Relaxed surfaces of ZrSc2O5 (Cmcm)

Miller indices refer to the conventional cell with roughly a = 3.9 Å, b = 10.3 Å, c = 10.7 Å. A slab's termination, or an adsorbate's site, needn't be the most stable one. Unless it was free, the lattice is the bulk crystal's, which may come from another functional.

A (110) slab with F added as an adsorbate (1 F, 20 O, 8 Sc and 4 Zr atoms, net moment 1 μB), relaxed in r2SCAN with the first 16 atoms held:
33
Lattice="5.573 0 0 0 10.5357 0 0 0 20.9033" pbc="T T F"
O 1.438 6.122 6.288
O 1.438 9.682 6.288
O 2.062 2.634 6.601
Zr 2.365 7.902 6.842
Sc 2.824 0.627 6.953
Sc 2.824 4.641 6.953
O 3.822 6.504 7.205
O 3.822 9.3 7.205
O 4.743 1.208 7.369
O 4.743 4.06 7.369
Sc 0.041 5.894 7.804
Sc 0.041 9.909 7.804
Zr 0.514 2.634 7.909
O 1.062 7.902 8.363
O 1.603 0.769 8.512
O 1.603 4.499 8.512
O 5.363 6.084 9.872
O 5.408 9.731 9.876
O 0.402 2.63 10.114
Zr 0.959 7.911 10.467
Sc 1.366 0.679 10.577
Sc 1.208 4.565 10.551
O 2.242 6.362 11.022
O 2.296 9.306 10.977
O 3.184 1.238 11.203
O 3.007 3.757 11.194
Sc 4.201 9.902 11.44
Sc 4.176 6.085 11.465
O 4.98 7.92 11.81
Zr 4.578 2.541 11.937
O 5.328 4.523 12.029
O 0.016 0.734 12.089
F 4.139 2.566 13.81

A (110) slab with F added as an adsorbate (1 F, 20 O, 8 Sc and 4 Zr atoms, net moment 1 μB), relaxed in r2SCAN with the first 16 atoms held:
33
Lattice="5.573 0 0 0 10.5357 0 0 0 20.9033" pbc="T T F"
O 1.438 6.122 6.288
O 1.438 9.682 6.288
O 2.062 2.634 6.601
Zr 2.365 7.902 6.842
Sc 2.824 0.627 6.953
Sc 2.824 4.641 6.953
O 3.822 6.504 7.205
O 3.822 9.3 7.205
O 4.743 1.208 7.369
O 4.743 4.06 7.369
Sc 0.041 5.894 7.804
Sc 0.041 9.909 7.804
Zr 0.514 2.634 7.909
O 1.062 7.902 8.363
O 1.603 0.769 8.512
O 1.603 4.499 8.512
O 5.413 6.087 9.926
O 5.411 9.749 9.889
O 0.337 2.611 10.048
Zr 0.941 7.854 10.472
Sc 1.386 0.59 10.574
Sc 1.239 4.671 10.559
O 2.292 6.376 10.982
O 2.313 9.308 10.966
O 3.168 1.245 11.207
O 2.97 3.707 11.27
Sc 4.207 9.86 11.465
Zr 4.669 2.562 11.63
O 5.022 7.996 11.845
Sc 4.127 6.12 11.858
O 0.011 0.803 12.116
O 5.388 4.406 12.053
F 3.538 6.069 13.616

A (110) slab (20 O, 8 Sc and 4 Zr atoms), relaxed in r2SCAN with the first 16 atoms held:
32
Lattice="5.573 0 0 0 10.5357 0 0 0 20.9033" pbc="T T F"
O 1.438 6.122 6.288
O 1.438 9.682 6.288
O 2.062 2.634 6.601
Zr 2.365 7.902 6.842
Sc 2.824 0.627 6.953
Sc 2.824 4.641 6.953
O 3.822 6.504 7.205
O 3.822 9.3 7.205
O 4.743 1.208 7.369
O 4.743 4.06 7.369
Sc 0.041 5.894 7.804
Sc 0.041 9.909 7.804
Zr 0.514 2.634 7.909
O 1.062 7.902 8.363
O 1.603 0.769 8.512
O 1.603 4.499 8.512
O 5.37 6.037 9.891
O 5.37 9.765 9.891
O 0.339 2.633 10.04
Zr 0.887 7.901 10.494
Sc 1.361 0.626 10.6
Sc 1.361 4.64 10.6
O 2.232 6.475 11.033
O 2.232 9.328 11.034
O 3.153 1.235 11.199
O 3.152 4.031 11.201
Sc 4.151 5.895 11.451
Sc 4.151 9.908 11.451
Zr 4.61 2.633 11.561
O 4.913 7.901 11.803
O 5.537 0.851 12.115
O 5.538 4.415 12.115

A (110) slab (20 O, 8 Sc and 4 Zr atoms), relaxed in HSE06+D4 with the first 16 atoms held:
32
Lattice="5.573 0 0 0 10.5357 0 0 0 20.9033" pbc="T T F"
O 1.438 6.122 6.288
O 1.438 9.682 6.288
O 2.062 2.634 6.601
Zr 2.365 7.902 6.842
Sc 2.824 0.627 6.953
Sc 2.824 4.641 6.953
O 3.822 6.504 7.205
O 3.822 9.3 7.205
O 4.743 1.208 7.369
O 4.743 4.06 7.369
Sc 0.041 5.894 7.804
Sc 0.041 9.909 7.804
Zr 0.514 2.634 7.909
O 1.062 7.902 8.363
O 1.603 0.769 8.512
O 1.603 4.499 8.512
O 5.381 6.043 9.872
O 5.381 9.76 9.872
O 0.336 2.634 10.015
Zr 0.893 7.902 10.476
Sc 1.357 0.624 10.578
Sc 1.357 4.644 10.578
O 2.229 6.474 11.006
O 2.229 9.33 11.006
O 3.152 1.235 11.154
O 3.152 4.033 11.154
Sc 4.144 5.893 11.404
Sc 4.144 9.911 11.404
Zr 4.595 2.634 11.512
O 4.91 7.902 11.758
O 5.519 0.861 12.069
O 5.519 4.407 12.069

A (110) slab with F added as an adsorbate (1 F, 20 O, 8 Sc and 4 Zr atoms, net moment 1 μB), relaxed in HSE06+D4 with the first 16 atoms held:
33
Lattice="5.573 0 0 0 10.5357 0 0 0 20.9033" pbc="T T F"
O 1.438 6.122 6.288
O 1.438 9.682 6.288
O 2.062 2.634 6.601
Zr 2.365 7.902 6.842
Sc 2.824 0.627 6.953
Sc 2.824 4.641 6.953
O 3.822 6.504 7.205
O 3.822 9.3 7.205
O 4.743 1.208 7.369
O 4.743 4.06 7.369
Sc 0.041 5.894 7.804
Sc 0.041 9.909 7.804
Zr 0.514 2.634 7.909
O 1.062 7.902 8.363
O 1.603 0.769 8.512
O 1.603 4.499 8.512
O 5.364 6.102 9.849
O 5.429 9.72 9.857
O 0.397 2.627 10.088
Zr 0.969 7.911 10.449
Sc 1.166 4.575 10.528
Sc 1.381 0.66 10.557
O 2.307 9.284 10.947
O 2.231 6.342 10.998
O 2.95 3.696 11.149
O 3.202 1.201 11.152
Sc 4.165 6.122 11.426
Sc 4.205 9.906 11.398
O 4.989 7.926 11.776
Zr 4.566 2.512 11.877
O 5.248 4.516 11.948
O 0.02 0.734 12.045
F 4.125 2.551 13.744
